Relaxed surfaces of CuPt3O4 (Pmmm)

Miller indices refer to the conventional cell with roughly a = 3.1 Å, b = 5.3 Å, c = 6.0 Å. A slab's termination, or an adsorbate's site, needn't be the most stable one. Unless it was free, the lattice is the bulk crystal's, which may come from another functional.

A (001) slab (4 Cu, 16 O and 12 Pt atoms, net moment 0.4 μB), relaxed in RPBE with the first 18 atoms held:
32
Lattice="5.3898 0 0 0 6.2947 0 0 0 25.0887" pbc="T T F"
Cu 2.695 1.939 5.918
Cu 2.695 4.356 5.918
O 1.324 1.569 7.433
O 4.066 1.569 7.433
O 1.324 4.726 7.433
O 4.066 4.726 7.433
Pt 0 0 7.489
Pt 0 3.147 7.49
Pt 2.695 1.574 8.966
Pt 2.695 4.721 8.966
Pt 0 0 10.478
O 1.343 1.574 10.517
O 4.046 1.574 10.517
Pt 0 3.147 10.478
O 1.343 4.721 10.517
O 4.046 4.721 10.517
Cu 2.695 1.574 12.071
Cu 2.695 4.721 12.071
Pt 0 0 13.566
O 1.335 1.574 13.556
O 4.055 1.574 13.556
Pt 0 3.147 13.563
O 1.335 4.721 13.556
O 4.055 4.721 13.556
Pt 2.695 1.575 15.143
Pt 2.695 4.72 15.143
Pt 0 0 16.397
Pt 0 3.147 16.404
O 1.274 1.574 16.547
O 4.116 1.574 16.547
O 1.274 4.721 16.547
O 4.116 4.721 16.547

A (001) slab with O added as an adsorbate (4 Cu, 17 O and 12 Pt atoms, net moment 1 μB), relaxed in RPBE with the first 22 atoms held:
33
Lattice="5.3898 0 0 0 6.2947 0 0 0 25.0887" pbc="T T F"
O 1.274 1.573 5.969
O 4.115 1.573 5.969
O 1.274 4.721 5.969
O 4.115 4.721 5.969
Pt 0 0 6.112
Pt 0 3.147 6.107
Pt 2.695 1.574 7.379
Pt 2.695 4.72 7.379
Pt 0 0 8.924
Pt 0 3.147 8.924
O 1.343 1.574 8.963
O 4.046 1.574 8.963
O 1.343 4.721 8.963
O 4.046 4.721 8.963
Cu 2.695 1.574 10.517
Cu 2.695 4.721 10.517
Pt 0 0 12.111
O 1.343 1.574 12.071
O 4.046 1.574 12.071
Pt 0 3.147 12.111
O 1.343 4.721 12.071
O 4.046 4.721 12.071
Pt 2.67 1.571 13.639
Pt 2.72 4.724 13.639
Pt 0 0 15.026
Pt 0 3.147 15.024
O 1.3 1.565 15.117
O 4.071 1.558 15.141
O 1.319 4.737 15.141
O 4.09 4.73 15.117
Cu 3.53 2.224 16.872
Cu 1.859 4.07 16.872
O 2.695 3.147 18.158

A (001) slab with Cl added as an adsorbate (1 Cl, 4 Cu, 16 O and 12 Pt atoms, net moment 0.2 μB), relaxed in RPBE with the first 22 atoms held:
33
Lattice="5.3898 0 0 0 6.2947 0 0 0 25.0887" pbc="T T F"
O 1.274 1.573 5.969
O 4.115 1.573 5.969
O 1.274 4.721 5.969
O 4.115 4.721 5.969
Pt 0 0 6.112
Pt 0 3.147 6.107
Pt 2.695 1.574 7.379
Pt 2.695 4.72 7.379
Pt 0 0 8.924
Pt 0 3.147 8.924
O 1.343 1.574 8.963
O 4.046 1.574 8.963
O 1.343 4.721 8.963
O 4.046 4.721 8.963
Cu 2.695 1.574 10.517
Cu 2.695 4.721 10.517
Pt 0 0 12.111
O 1.343 1.574 12.071
O 4.046 1.574 12.071
Pt 0 3.147 12.111
O 1.343 4.721 12.071
O 4.046 4.721 12.071
Pt 2.671 1.568 13.641
Pt 2.72 4.727 13.641
Pt 0 3.148 15.029
Pt 0.001 0.001 15.055
O 1.307 1.57 15.134
O 4.066 1.567 15.147
O 1.325 4.729 15.147
O 4.084 4.726 15.133
Cu 3.446 2.114 16.884
Cu 1.938 4.178 16.886
Cl 2.69 3.143 18.636

A (001) slab (4 Cu, 16 O and 12 Pt atoms, net moment 0.4 μB), relaxed in RPBE with the first 22 atoms held:
32
Lattice="5.3898 0 0 0 6.2947 0 0 0 25.0887" pbc="T T F"
O 1.274 1.573 5.969
O 4.115 1.573 5.969
O 1.274 4.721 5.969
O 4.115 4.721 5.969
Pt 0 0 6.112
Pt 0 3.147 6.107
Pt 2.695 1.574 7.379
Pt 2.695 4.72 7.379
Pt 0 0 8.924
Pt 0 3.147 8.924
O 1.343 1.574 8.963
O 4.046 1.574 8.963
O 1.343 4.721 8.963
O 4.046 4.721 8.963
Cu 2.695 1.574 10.517
Cu 2.695 4.721 10.517
Pt 0 0 12.111
O 1.343 1.574 12.071
O 4.046 1.574 12.071
Pt 0 3.147 12.111
O 1.343 4.721 12.071
O 4.046 4.721 12.071
Pt 2.695 1.574 13.634
Pt 2.695 4.725 13.634
Pt 0 0.004 15.106
Pt 0 3.152 15.106
O 1.325 1.573 15.166
O 4.064 1.573 15.167
O 1.325 4.73 15.167
O 4.064 4.73 15.167
Cu 2.698 1.95 16.69
Cu 2.69 4.362 16.692
